Relaxed surfaces of La4Al2O9 (P21/c)

Miller indices refer to the conventional cell with roughly a = 8.0 Å, b = 11.1 Å, c = 11.6 Å, beta = 109.5°. A slab's termination, or an adsorbate's site, needn't be the most stable one. Unless it was free, the lattice is the bulk crystal's, which may come from another functional.

A (001) slab (16 Al, 32 La and 72 O atoms), relaxed in r2SCAN with the first 44 atoms held:
120
Lattice="11.0863 0 0 0 15.8915 0 0 0 26.3629" pbc="T T F"
La 4.146 6.889 11.168
La 4.146 14.835 11.168
La 4.151 2.98 11.265
La 4.151 10.925 11.265
O 2.533 0.736 11.745
O 2.533 8.682 11.745
O 2.591 5.169 11.874
O 2.591 13.115 11.874
O 8.495 6.66 12.245
O 8.495 14.605 12.245
O 8.553 3.147 12.374
O 8.553 11.093 12.374
La 6.935 0.903 12.854
La 6.935 8.849 12.854
La 6.941 4.94 12.951
La 6.941 12.886 12.951
O 5.629 2.895 13.157
O 5.542 6.922 13.205
O 5.629 10.841 13.157
O 5.542 14.867 13.205
Al 2.147 1.224 13.383
O 2.651 2.919 13.375
Al 2.147 9.17 13.383
O 2.651 10.864 13.375
Al 2.169 4.612 13.471
Al 2.169 12.558 13.471
O 0.493 1.008 13.942
O 0.491 4.83 13.924
O 0.493 8.954 13.942
O 0.491 12.776 13.924
La 10.186 6.866 14.083
La 10.186 14.811 14.083
La 10.04 2.944 14.297
La 10.04 10.89 14.297
O 8.677 0.728 14.632
O 8.677 8.674 14.632
O 3.153 0.668 14.721
O 3.153 8.614 14.721
O 8.696 5.156 14.783
O 8.696 13.102 14.783
O 3.134 5.096 14.873
O 3.134 13.042 14.873
La 4.497 2.881 15.207
La 4.497 10.826 15.207
O 2.97 1.298 7.455
O 2.97 9.243 7.455
O 2.423 4.428 7.88
O 2.423 12.373 7.88
Al 3.405 7.757 8.146
Al 3.405 15.703 8.146
Al 3.2 2.896 8.203
Al 3.2 10.842 8.203
O 4.998 7.2 8.47
O 4.998 15.145 8.47
O 4.939 2.961 8.68
O 4.939 10.907 8.68
La 6.375 4.961 8.815
La 6.375 12.907 8.815
La 6.67 1.055 9.021
La 6.67 9.001 9.021
O 2.331 7.131 9.328
O 2.331 15.077 9.328
O 7.758 6.764 9.351
O 7.758 14.709 9.351
O 7.789 3.235 9.463
O 7.789 11.181 9.463
La 1.125 4.886 9.705
La 1.125 12.832 9.705
O 2.359 2.706 9.793
O 2.359 10.652 9.793
La 0.828 0.944 10.153
La 0.828 8.889 10.153
O 10.663 3.021 10.291
O 10.649 6.851 10.277
O 10.663 10.966 10.291
O 10.649 14.797 10.277
Al 8.95 7.151 10.6
Al 8.95 15.097 10.6
O 8.642 0.98 10.667
Al 8.979 2.744 10.688
O 8.642 8.925 10.667
Al 8.979 10.69 10.688
O 5.53 0.963 10.924
O 5.507 4.964 10.897
O 5.53 8.909 10.924
O 5.507 12.91 10.897
O 6.006 4.849 15.495
La 4.606 6.866 15.496
O 6.006 12.795 15.495
La 4.606 14.811 15.496
O 6.071 0.925 15.65
O 6.071 8.87 15.65
Al 7.747 1.185 16.079
O 8.087 2.925 16.086
Al 7.621 4.618 16.056
Al 7.747 9.13 16.079
O 8.087 10.871 16.086
Al 7.621 12.564 16.056
O 10.989 6.918 16.378
O 10.989 14.864 16.378
La 1.599 0.866 16.476
O 10.98 2.772 16.507
La 1.599 8.812 16.476
O 10.98 10.718 16.507
O 2.793 2.85 16.825
La 1.55 4.89 16.767
O 2.793 10.796 16.825
La 1.55 12.836 16.767
O 2.787 6.906 17.085
O 2.787 14.852 17.085
O 8.498 0.779 17.638
O 8.498 8.725 17.638
O 8.134 5.077 17.665
O 8.134 13.023 17.665
La 9.482 3.087 18.078
La 9.617 6.707 18.106
La 9.482 11.033 18.078
La 9.617 14.653 18.106
O 10.877 4.84 18.567
O 10.877 12.785 18.567

A (20-1) slab (24 Al, 48 La and 108 O atoms), relaxed in r2SCAN with the first 60 atoms held:
180
Lattice="11.0863 0 0 0 21.5424 0 0 0 26.1657" pbc="T T F"
O 2.591 5.223 11.843
O 8.696 8.132 11.832
Al 2.147 17.503 11.803
Al 7.712 20.153 11.793
O 3.134 8.222 11.891
O 8.076 11.108 11.875
O 0.493 18.063 12.014
O 6.034 19.702 12.015
O 0.001 1.171 12.066
La 6.443 2.049 12.115
La 0.9 3.386 12.065
O 5.544 4.265 12.113
La 6.941 6.302 12.063
La 1.392 10.002 12.051
O 11 11.894 12.12
O 2.893 12.112 12.095
La 6.589 13.033 12.062
La 1.046 13.944 12.117
O 8.436 14.866 12.085
O 5.457 15.083 12.059
La 6.935 16.976 12.128
La 1.397 20.676 12.116
O 0.491 7.275 12.165
O 6.036 8.915 12.165
O 8.134 0.212 12.336
O 2.533 15.869 12.305
O 3.153 18.845 12.347
O 8.677 18.756 12.288
Al 2.169 6.825 12.387
Al 7.69 9.475 12.377
O 7.934 2.763 13.818
Al 3.396 12.134 13.789
Al 8.917 14.784 13.779
O 2.952 21.396 13.83
O 2.409 2.853 13.877
O 8.553 5.739 13.861
La 9.689 0.933 14.05
La 4.151 4.633 14.038
La 10.04 7.664 14.048
O 0.086 9.714 14.046
O 5.05 12.694 14.001
O 10.596 14.333 14.001
O 5.629 6.525 14.106
O 2.651 6.743 14.081
La 4.497 8.575 14.104
O 8.194 9.497 14.071
La 9.694 11.607 14.114
La 4.146 15.307 14.102
O 5.542 17.344 14.052
La 10.186 18.223 14.101
La 4.643 19.56 14.051
O -0.001 20.438 14.1
O 5.052 1.906 14.151
O 10.594 3.546 14.151
O 3.01 10.5 14.291
O 7.952 13.387 14.275
O 2.39 13.477 14.334
O 8.495 16.386 14.322
Al 3.374 1.456 14.373
Al 8.939 4.106 14.363
O 2.854 1.417 8.015
O 8.385 4.046 8.017
O 2.749 15.783 8.003
O 8.634 18.747 7.972
O 2.564 18.927 7.971
O 7.843 0.306 8.068
La 6.709 2.272 8.213
O 5.56 4.322 8.193
La 7.049 5.974 8.248
O 0.496 7.539 8.212
O 8.399 11.161 8.153
O 0.417 12.057 8.242
O 5.924 14.892 8.17
La 6.923 17.153 8.184
La 1.547 20.948 8.171
O 11.065 1.168 8.259
La 1.133 3.073 8.276
Al 2.049 6.835 8.259
O 3.154 8.128 8.316
Al 7.585 9.682 8.329
La 1.323 9.96 8.253
La 6.437 12.722 8.324
La 0.903 14.465 8.329
O 6.048 19.427 8.393
O 2.367 5.194 8.456
O 8.263 8.142 8.521
O 5.933 10.046 8.494
Al 2.07 17.349 8.51
Al 7.652 20.153 8.452
O 0.38 16.879 8.664
Al 3.439 1.386 9.688
Al 8.97 3.978 9.688
O 2.874 10.629 9.844
O 7.926 13.436 9.893
La 4.232 15.351 9.93
O 8.449 16.428 9.851
O 5.079 1.947 9.998
O 10.66 3.663 9.995
O 5.604 6.594 10.019
La 4.643 8.794 10.046
La 9.818 11.793 9.991
O 2.365 13.649 9.96
La 10.059 18.315 9.956
O 0.171 20.388 9.982
La 9.665 0.711 10.059
La 4.172 4.521 10.085
La 10.111 7.46 10.102
O 11.084 9.694 10.092
O 5.669 17.227 10.105
O 2.779 17.425 10.145
La 4.447 19.282 10.074
O 8.263 20.225 10.126
O 8.471 5.59 10.231
O 4.992 12.698 10.154
O 10.53 14.251 10.206
O 3.014 21.3 10.208
O 8.001 2.606 10.273
O 2.415 2.71 10.304
Al 3.316 12.229 10.4
Al 8.882 14.841 10.398
Al 2.205 6.767 15.768
Al 7.77 9.38 15.766
O 2.616 16.018 15.934
O 8.671 18.899 15.861
O 3.085 19.003 15.892
O 8.072 0.309 15.958
O 2.824 1.383 16.039
O 8.307 4.184 16.021
O 0.557 7.358 15.96
O 6.095 8.911 16.012
La 6.639 2.327 16.092
O 5.417 4.382 16.06
O 0.002 11.915 16.074
La 6.444 12.815 16.12
La 0.976 14.149 16.064
O 5.482 15.015 16.147
La 6.914 17.087 16.081
La 1.421 20.898 16.106
O 10.915 1.221 16.184
La 1.028 3.294 16.209
La 6.855 6.258 16.236
O 8.722 7.959 16.206
La 1.269 9.816 16.175
O 0.426 17.946 16.171
O 6.007 19.662 16.168
O 2.638 5.181 16.314
O 3.161 8.173 16.273
O 8.212 10.98 16.321
Al 2.116 17.631 16.478
Al 7.647 20.223 16.477
O 10.706 4.73 17.501
O 2.823 13.467 17.645
Al 3.434 1.455 17.714
Al 9.017 4.26 17.656
O 5.153 11.562 17.672
O 8.719 16.415 17.71
O 5.038 2.182 17.773
La 10.183 7.143 17.837
La 4.649 8.887 17.842
Al 3.501 11.927 17.837
O 7.932 13.481 17.849
O 10.669 9.552 17.924
La 9.764 11.649 17.913
Al 9.037 14.774 17.907
La 4.038 15.635 17.917
La 9.954 18.536 17.89
O 0.021 20.441 17.907
La 9.54 0.66 17.994
La 4.164 4.456 17.982
O 5.162 6.717 17.996
O 2.687 10.448 18.012
O 10.591 14.069 17.954
O 5.527 17.287 17.973
La 4.377 19.337 17.952
O 2.701 17.563 18.149
O 3.243 21.302 18.097
O 8.523 2.682 18.194
O 2.452 2.862 18.194
O 8.337 5.825 18.163
O 8.232 20.192 18.151

A (001) slab (8 Al, 16 La and 36 O atoms), relaxed in r2SCAN:
60
Lattice="7.9458 0 0 0 11.0863 0 0 0 28.0679" pbc="T T F"
La 5.096 10.433 7.959
La 1.122 10.169 8.305
O 3.312 0.611 8.441
O 6.888 0.594 8.394
O 7.188 8.812 8.508
O 2.927 8.786 8.631
O 5.099 7.097 9.945
Al 6.402 8.252 9.947
Al 3.785 8.241 10.035
O 5.1 9.655 10.148
O 1.127 11.054 10.339
La 7.144 1.472 10.526
La 3.006 1.531 10.551
O 0.997 2.827 11.042
O 5.178 2.547 11.187
O 7.208 8.299 11.508
O 3.059 8.273 11.65
La 1.1 9.748 12.316
O 3.169 0.094 12.479
La 5.149 9.848 12.514
O 7.046 0.112 12.56
Al 1.382 3.397 12.636
Al 4.788 3.292 12.721
O 3.065 3.006 12.824
O 1.126 5.071 13.114
O 5.077 4.968 13.231
La 7.049 6.493 13.182
La 3.113 6.642 13.46
O 0.917 7.877 13.925
O 0.803 2.444 14.039
O 5.381 7.987 14.029
O 5.268 2.334 14.143
La 3.071 1.099 14.608
O 1.108 10.511 14.836
La 7.081 0.95 14.886
O 5.059 10.614 14.954
O 3.119 8.549 15.243
Al 1.397 8.836 15.347
Al 4.803 8.94 15.432
O 7.084 5.655 15.508
La 1.035 4.305 15.554
O 3.016 5.638 15.589
La 5.085 4.205 15.752
O 3.125 2.73 16.418
O 6.922 2.756 16.56
O 1.006 8.09 16.881
O 5.188 8.37 17.026
La 6.987 7.016 17.542
La 3.178 7.074 17.516
O 5.057 5.511 17.729
O 1.085 4.112 17.92
Al 2.4 2.698 18.033
O 1.085 1.554 18.123
Al 7.728 2.709 18.121
O 3.258 3.243 19.437
O 6.942 3.269 19.56
O 2.873 6.154 19.627
O 7.242 6.137 19.674
La 5.062 4.626 19.763
La 1.088 4.89 20.109

A (011) slab (16 Al, 32 La and 72 O atoms), relaxed in r2SCAN:
120
Lattice="7.9458 0 0 3.8829 15.4569 0 0 0 30.7581" pbc="T T F"
O 6.978 0.907 7.837
O 8.927 14.195 7.753
O 3.055 0.823 7.91
Al 7.412 14.704 8.325
Al 10.436 14.779 8.262
La 1.072 2.041 8.533
La 5.023 2.427 8.67
O 5.052 9.982 8.957
O 8.928 10 8.978
O 2.866 3.321 9.365
O 7.199 3.298 9.41
O 7.098 6.385 9.434
O 2.935 6.383 9.55
O 11.122 13.845 9.503
O 6.791 13.701 9.554
La 3.018 11.018 9.696
La 6.994 10.99 9.829
La 5.012 7.84 9.896
La 8.981 7.827 9.912
O 5.032 4.588 10.223
Al 3.286 4.831 10.201
Al 6.773 4.861 10.156
O 5.032 1.182 10.482
O 1.107 1.191 10.619
O 6.981 8.922 10.791
O 3.04 9.016 10.843
O 9.198 11.928 11.197
La 4.956 14.226 11.184
O 4.683 11.858 11.294
La 9.011 14.265 11.303
La 7.079 2.077 11.809
La 3.016 2.013 11.9
O 2.884 4.503 11.91
O 7.209 4.61 11.857
O 5.065 7.344 12.315
O 7.001 15.097 12.252
O 10.925 15.128 12.35
O 8.953 7.342 12.405
O 6.981 11.188 12.592
Al 8.673 11.563 12.84
Al 5.288 11.538 12.917
La 7.024 8.624 13.045
La 5.066 5.185 13.116
La 3.015 8.52 13.105
O 0.884 2.627 13.317
O 5.232 2.702 13.265
La 8.989 5.189 13.346
O 9.236 10.167 13.717
O 5.08 13.096 13.74
O 8.897 13.12 13.66
O 4.816 10.096 13.814
O 3.082 1.59 14.448
O 6.949 5.934 14.529
O 3.125 6.024 14.482
La 6.991 14.45 14.536
La 10.946 14.206 14.597
Al 1.392 1.894 14.825
Al 4.779 1.928 14.781
O 5.327 0.286 15.073
O 0.895 0.243 15.198
O 7.231 8.601 15.56
O 2.799 8.558 15.685
Al 6.734 6.95 15.933
Al 3.347 6.916 15.977
O 1.177 2.91 16.229
La 5.018 9.85 16.222
La 9.009 10.094 16.161
O 5.001 2.82 16.276
O 5.044 7.254 16.31
O 7.193 14.205 16.944
O 6.928 11.205 17.018
O 10.719 14.133 17.041
O 3.112 11.181 17.098
La 7.083 3.655 17.412
O 7.242 6.217 17.441
O 2.894 6.142 17.493
La 3.06 3.659 17.643
La 1.102 0.219 17.713
La 5.111 0.324 17.653
Al 6.721 12.763 17.841
Al 3.335 12.738 17.918
O 5.028 13.113 18.167
O 3.061 1.5 18.443
O 7.119 1.502 18.353
O 9.029 9.173 18.408
O 5.008 9.204 18.506
O 5.242 4.341 18.848
O 8.862 4.234 18.901
La 5.11 6.831 18.858
La 8.993 6.767 18.949
La 2.998 10.036 19.455
O 7.325 12.443 19.464
La 7.053 10.075 19.574
O 10.756 12.373 19.561
O 8.968 15.285 19.915
O 5.028 15.378 19.967
O 7.019 7.653 20.139
O 3.094 7.662 20.276
O 3.094 4.256 20.535
Al 1.353 3.983 20.602
Al 4.84 4.013 20.557
La 7.091 1.017 20.847
La 3.114 1.004 20.862
La 5.015 13.311 20.929
La 8.99 13.283 21.062
O 5.191 2.461 21.208
O 5.218 10.6 21.204
O 1.028 2.459 21.324
O 8.873 5.546 21.348
O 8.833 10.456 21.255
O 5.26 5.523 21.393
O 6.957 14.319 21.801
O 11.027 14.301 21.78
La 3.103 6.417 22.088
La 7.054 6.803 22.225
Al 4.597 9.597 22.433
Al 9.519 9.522 22.496
O 5.071 8.021 22.848
O 9.094 7.937 22.921
O 3.081 10.106 23.005
